Relaxed structures: R-3c LaAlO3(10-14) on R-3m SrCN2(01-12)

1 cell of LaAlO3(10-14) on 2 of SrCN2(01-12), with [1-210] along [01-1-1]; the film is strained by +4.6% and +3.4% in the plane and −1.8% along its normal. The learned potential PET-MAD placed the film on the substrate, for up to three pairs of terminations. DFT then relaxed up to 6 Å on each side of the interface, with the rest of the substrate held and the rest of the film rigid, and the same atoms of each slab alone.

The interface (14 Al, 12 C, 14 La, 24 N, 42 O and 12 Sr atoms), relaxed in r2SCAN+rVV10:
118
Lattice="0 5.533 0 -7.9044 0 0 0 0 50.4" pbc="T T F"
N -7.903 2.302 7.186
N -3.95 2.302 7.186
C -7.902 1.136 7.539
C -3.95 1.136 7.539
Sr -5.925 3.843 7.583
Sr -1.973 3.843 7.583
N -7.901 5.491 7.923
N -3.949 5.491 7.923
N -5.929 3.756 10.147
N -1.977 3.756 10.147
C -5.929 2.625 10.622
C -1.977 2.625 10.622
Sr -3.952 5.396 10.584
Sr 0.001 5.396 10.584
N -5.929 1.496 11.102
N -1.977 1.496 11.102
N -3.952 5.188 13.216
N 0 5.188 13.216
Sr -5.928 1.298 13.724
Sr -1.976 1.298 13.724
C -3.952 4.065 13.724
C 0 4.065 13.724
N -3.952 2.942 14.233
N 0 2.942 14.233
N -5.928 1.066 16.334
N -1.976 1.066 16.334
Sr -3.952 2.71 16.842
Sr 0 2.71 16.842
C -5.928 5.476 16.842
C -1.976 5.476 16.842
N -5.928 4.354 17.351
N -1.976 4.354 17.351
N -7.902 2.51 19.449
N -3.948 2.502 19.449
C -7.903 1.376 19.924
C -3.947 1.375 19.942
Sr -5.922 4.133 19.962
Sr -1.975 4.131 19.97
N -7.902 0.244 20.407
N -3.946 0.251 20.44
N -5.92 3.937 22.58
N -1.969 3.932 22.608
Sr -7.882 0.133 23.036
Sr -3.958 0.114 23.072
C -5.918 2.872 23.193
C -1.969 2.868 23.221
N -5.916 1.788 23.786
N -1.969 1.783 23.816
O -7.833 5.378 25.354
O -4.001 5.4 25.423
La -1.957 1.009 26.316
La -5.916 1.117 26.356
O -5.915 3.737 26.559
Al -3.978 4.049 26.615
Al -7.842 4.071 26.583
O -1.966 4.087 26.619
O -3.832 2.351 27.413
O -0.1 2.44 27.511
O -7.741 5.269 27.909
O -4.072 5.167 28.032
O -1.969 1.048 29.063
Al -7.889 1.184 29.051
Al -3.94 1.208 29.053
O -5.91 1.415 29.069
La -5.934 3.963 29.13
La -1.933 3.966 29.068
O -3.81 2.765 30.202
O -0.121 2.594 30.356
O -7.766 5.355 30.388
O -4.058 0.018 30.562
La -5.922 1.217 31.697
La -1.972 1.218 31.694
O -5.924 3.798 31.683
Al -7.896 3.983 31.695
Al -3.944 3.984 31.695
O -1.964 4.168 31.705
O -3.828 2.479 32.89
O -7.757 5.491 32.894
O -0.113 2.721 33.122
O -4.084 5.241 33.122
O -1.98 1.032 34.306
Al -3.951 1.217 34.318
Al 0 1.218 34.318
O -5.923 1.402 34.328
La -5.931 3.984 34.317
La -1.977 3.984 34.319
O -3.813 2.724 35.516
O -7.787 5.246 35.513
O -0.14 2.475 35.745
O -4.073 5.487 35.745
La -5.937 1.217 36.942
La -1.987 1.218 36.94
O -5.939 3.798 36.928
Al -3.959 3.984 36.941
Al -0.007 3.983 36.941
O -1.979 4.168 36.951
O -7.787 0.032 38.062
O -4.097 5.362 38.237
O -3.838 2.59 38.259
O -0.134 2.766 38.426
La -5.914 3.945 39.513
O -1.984 1.061 39.589
Al -3.968 1.198 39.575
Al -0.01 1.217 39.571
O -5.947 1.423 39.57
La -2.026 3.925 39.589
O -7.771 5.18 40.59
O -4.134 5.285 40.705
O -3.863 2.521 41.062
O -0.117 2.428 41.194
Al -7.86 4.104 42.046
Al -4.015 4.138 42.084
O -2.01 4.109 42.062
La -5.941 1.066 42.224
O -5.932 3.783 42.16
La -1.991 0.974 42.306
O -7.871 0.029 43.141
O -4.014 0.058 43.215

The strained slab of R-3c LaAlO3(10-14) alone (14 Al, 14 La and 42 O atoms), relaxed in r2SCAN+rVV10:
70
Lattice="0 5.533 0 -7.9044 0 0 0 0 32" pbc="T T F"
O -7.839 0.079 7.107
O -3.981 0.061 7.181
La -1.953 1.019 8.003
La -5.913 1.112 8.085
O -5.917 3.788 8.14
O -1.944 4.123 8.243
Al -7.833 4.167 8.228
Al -3.99 4.136 8.264
O -3.827 2.453 9.129
O -0.084 2.534 9.236
O -7.702 5.299 9.608
O -4.092 5.198 9.723
O -1.963 1.061 10.701
Al -7.886 1.209 10.74
Al -3.934 1.234 10.742
La -1.93 3.952 10.726
O -5.902 1.447 10.75
La -5.935 3.961 10.803
O -3.793 2.778 11.892
O -0.126 2.602 12.048
O -7.762 5.374 12.073
O -4.048 0.043 12.248
La -5.917 1.232 13.38
La -1.966 1.232 13.377
O -5.919 3.813 13.366
Al -7.891 3.998 13.379
Al -3.939 3.999 13.379
O -1.958 4.183 13.389
O -3.823 2.494 14.574
O -7.752 5.505 14.577
O -0.108 2.735 14.806
O -4.079 5.256 14.806
O -1.974 1.046 15.989
Al -7.899 1.232 16.002
Al -3.946 1.232 16.002
O -5.918 1.416 16.012
La -5.926 3.999 16
La -1.972 3.998 16.003
O -3.808 2.739 17.2
O -7.782 5.261 17.197
O -0.134 2.489 17.429
O -4.068 5.502 17.429
La -5.932 1.232 18.626
La -1.981 1.232 18.623
O -5.934 3.813 18.612
Al -3.954 3.999 18.625
Al -0.002 3.998 18.624
O -1.973 4.183 18.634
O -7.782 0.046 19.746
O -3.833 2.604 19.942
O -4.092 5.376 19.921
O -0.128 2.78 20.109
La -5.909 3.959 21.196
O -1.979 1.076 21.272
Al -3.962 1.213 21.259
Al -0.005 1.232 21.255
O -5.942 1.437 21.253
La -2.021 3.94 21.272
O -7.766 5.195 22.273
O -4.129 5.299 22.389
O -3.858 2.535 22.746
O -0.112 2.442 22.878
Al -7.855 4.119 23.73
O -2.004 4.124 23.745
O -5.927 3.798 23.843
Al -4.01 4.153 23.767
La -5.936 1.081 23.908
La -1.985 0.989 23.99
O -7.866 0.044 24.825
O -4.009 0.072 24.898

The interface (14 Al, 12 C, 14 La, 24 N, 42 O and 12 Sr atoms), relaxed in r2SCAN+rVV10:
118
Lattice="0 5.533 0 -7.9044 0 0 0 0 50.4" pbc="T T F"
N -7.903 2.302 7.297
N -3.95 2.302 7.297
C -7.902 1.136 7.65
C -3.95 1.136 7.65
Sr -5.925 3.843 7.694
Sr -1.973 3.843 7.694
N -7.901 5.491 8.033
N -3.949 5.491 8.033
N -5.929 3.756 10.257
N -1.977 3.756 10.257
C -5.929 2.625 10.733
C -1.977 2.625 10.733
Sr -3.952 5.396 10.694
Sr 0.001 5.396 10.694
N -5.929 1.496 11.213
N -1.977 1.496 11.213
N -3.952 5.188 13.326
N 0 5.188 13.326
Sr -5.928 1.298 13.835
Sr -1.976 1.298 13.835
C -3.952 4.065 13.835
C 0 4.065 13.835
N -3.952 2.942 14.343
N 0 2.942 14.343
N -5.928 1.066 16.445
N -1.976 1.066 16.445
Sr -3.952 2.71 16.953
Sr 0 2.71 16.953
C -5.928 5.476 16.953
C -1.976 5.476 16.953
N -5.928 4.354 17.461
N -1.976 4.354 17.461
N -7.902 2.522 19.527
N -3.954 2.457 19.613
C 0 1.394 20.016
C -3.951 1.331 20.113
Sr -5.94 4.139 20.067
Sr -1.965 4.135 20.066
N -0.002 0.271 20.514
N -3.949 0.202 20.604
N -6.116 3.924 22.684
N -1.794 3.906 22.677
Sr 0.001 0.306 23.121
C -5.879 2.792 23.111
C -2.021 2.781 23.122
Sr -3.95 5.305 23.22
N -5.663 1.676 23.576
N -2.224 1.67 23.61
O -3.934 3.795 25.278
O -7.877 1.19 25.419
La -5.839 2.378 26.164
La -1.922 2.454 26.166
Al -3.898 5.032 26.55
O -1.875 5.066 26.489
O -5.872 5.296 26.497
Al -7.847 5.346 26.577
O -3.812 1.247 27.261
O -7.759 3.577 27.314
O -0.005 0.807 28.039
O -3.952 3.985 27.977
O -5.855 2.281 28.967
Al -7.842 2.397 28.978
Al -3.895 2.432 28.987
O -1.917 2.533 28.976
La -1.906 5.147 29.032
La -5.866 5.195 29.03
O -3.804 0.855 30.105
O -7.747 3.969 30.116
O -0.032 1.236 30.517
O -4 3.605 30.496
La -5.878 2.411 31.624
La -1.924 2.41 31.627
O -1.926 4.991 31.613
Al -7.851 5.177 31.626
Al -3.898 5.176 31.625
O -5.87 5.361 31.636
O -3.76 1.151 32.824
O -7.734 3.672 32.821
O -0.086 0.901 33.053
O -4.02 3.914 33.053
O -5.886 2.224 34.236
Al -7.858 2.41 34.248
Al -3.906 2.41 34.249
La -5.884 5.177 34.25
La -1.933 5.177 34.247
O -1.925 2.595 34.258
O -3.789 0.906 35.443
O -7.719 3.917 35.447
O -0.075 1.147 35.675
O -4.046 3.668 35.675
La -5.893 2.411 36.87
La -1.939 2.41 36.873
O -1.941 4.991 36.859
Al -7.866 5.177 36.871
Al -3.913 5.176 36.871
O -5.885 5.361 36.881
O -3.809 1.229 37.989
O -7.778 3.589 37.987
O -0.068 0.856 38.364
O -4.009 3.963 38.364
O -5.903 2.282 39.517
Al -7.873 2.411 39.495
Al -3.919 2.409 39.495
O -1.949 2.537 39.529
La -5.896 5.192 39.487
La -1.949 5.164 39.489
O -3.855 0.846 40.5
O -7.798 3.974 40.501
O -0.055 1.173 41.133
O -4.012 3.648 41.13
Al -7.863 4.957 42.006
Al -3.915 5.399 42.008
O -1.967 5.06 42.055
O -5.917 5.292 42.061
La -5.921 2.374 42.187
La -1.968 2.455 42.187
O -3.884 1.338 43.071
O -7.837 3.485 43.072

The strained slab of R-3c LaAlO3(10-14) alone (14 Al, 14 La and 42 O atoms), relaxed in r2SCAN+rVV10:
70
Lattice="0 5.533 0 -7.9044 0 0 0 0 30.72" pbc="T T F"
O -7.862 1.325 6.538
O -3.91 3.475 6.537
La -5.843 2.376 7.411
La -1.891 2.422 7.411
O -1.895 5.085 7.539
O -5.846 5.251 7.545
Al -3.884 4.943 7.597
Al -7.841 5.39 7.598
O -3.815 1.167 8.472
O -7.772 3.635 8.471
O -7.9 0.83 9.105
O -3.941 3.971 9.105
O -5.859 2.281 10.067
Al -7.838 2.398 10.107
Al -3.888 2.402 10.107
O -1.906 2.52 10.079
La -1.903 5.15 10.119
La -5.852 5.182 10.117
O -3.799 0.845 11.236
O -7.74 3.956 11.236
O -0.028 1.219 11.614
O -3.995 3.582 11.611
La -5.872 2.399 12.735
La -1.918 2.399 12.738
O -1.921 4.979 12.724
Al -7.845 5.165 12.737
Al -3.892 5.165 12.736
O -5.864 5.35 12.746
O -3.754 1.139 13.935
O -7.728 3.661 13.931
O -0.08 0.89 14.164
O -4.014 3.902 14.164
O -5.88 2.213 15.347
Al -7.852 2.398 15.359
Al -3.9 2.399 15.359
O -1.92 2.583 15.369
La -5.878 5.165 15.361
La -1.928 5.166 15.358
O -3.784 0.894 16.554
O -7.713 3.906 16.558
O -0.069 1.136 16.786
O -4.04 3.656 16.786
La -5.887 2.399 17.981
La -1.933 2.399 17.983
O -1.936 4.979 17.969
Al -7.86 5.165 17.982
Al -3.907 5.165 17.982
O -5.879 5.35 17.992
O -3.803 1.217 19.1
O -7.772 3.578 19.098
O -0.062 0.844 19.474
O -4.004 3.951 19.475
O -5.897 2.271 20.628
Al -7.867 2.399 20.606
Al -3.913 2.398 20.606
O -1.943 2.526 20.64
La -5.89 5.181 20.598
La -1.943 5.152 20.6
O -3.85 0.834 21.611
O -7.793 3.962 21.612
O -0.049 1.162 22.244
O -4.006 3.637 22.241
Al -7.857 4.945 23.116
Al -3.909 5.388 23.118
O -1.961 5.049 23.165
O -5.911 5.281 23.171
La -5.915 2.362 23.298
La -1.963 2.443 23.298
O -3.878 1.326 24.182
O -7.831 3.474 24.183

The strained slab of R-3c LaAlO3(10-14) alone (14 Al, 14 La and 42 O atoms), relaxed in r2SCAN+rVV10:
70
Lattice="0 5.533 0 -7.9044 0 0 0 0 32" pbc="T T F"
O -0.066 1.327 7.136
O -4.015 3.431 7.137
La -2.11 2.344 8.047
La -6.063 2.415 8.047
O -6.055 5.012 8.141
O -2.103 5.28 8.149
Al -4.051 4.906 8.197
Al -0.095 5.386 8.197
O -4.177 1.105 9.159
O -0.218 3.654 9.158
O -7.894 0.85 9.665
O -3.954 3.911 9.666
O -2.084 2.197 10.708
Al -0.101 2.345 10.745
Al -4.051 2.414 10.744
O -6.035 2.561 10.725
La -2.069 5.14 10.75
La -6.021 5.151 10.75
O -4.176 0.963 12.008
O -0.238 3.795 12.005
O -7.864 1.045 12.115
O -3.891 3.715 12.114
La -6.027 2.378 13.379
La -2.077 2.378 13.376
O -6.03 4.959 13.365
Al -4.05 5.145 13.378
Al -0.097 5.144 13.378
O -2.069 5.329 13.388
O -7.863 1.119 14.576
O -3.933 3.64 14.573
O -4.19 0.869 14.805
O -0.219 3.882 14.805
O -2.085 2.192 15.988
Al -4.057 2.378 16.001
Al -0.105 2.378 16.001
O -6.029 2.562 16.011
La -6.037 5.145 15.999
La -2.083 5.145 16.002
O -7.893 0.874 17.196
O -3.918 3.885 17.199
O -4.179 1.115 17.428
O -0.245 3.636 17.428
La -6.043 2.378 18.625
La -2.092 2.378 18.622
O -6.045 4.959 18.611
Al -4.065 5.145 18.624
Al -0.112 5.144 18.623
O -2.084 5.329 18.634
O -4.209 1.046 19.877
O -0.238 3.705 19.877
O -7.876 0.96 19.989
O -3.937 3.794 19.986
O -2.079 2.199 21.266
Al -4.065 2.345 21.252
Al -0.111 2.408 21.251
O -6.029 2.553 21.283
La -2.107 5.137 21.251
La -6.06 5.154 21.252
O -4.163 0.848 22.329
O -0.223 3.901 22.331
O -7.89 1.097 22.832
O -3.931 3.654 22.836
Al -0.12 4.905 23.799
O -6.012 4.993 23.844
Al -4.066 5.38 23.799
La -2.054 2.333 23.943
La -6.006 2.424 23.942
O -2.058 5.292 23.855
O -4.109 1.325 24.865
O -0.154 3.424 24.865
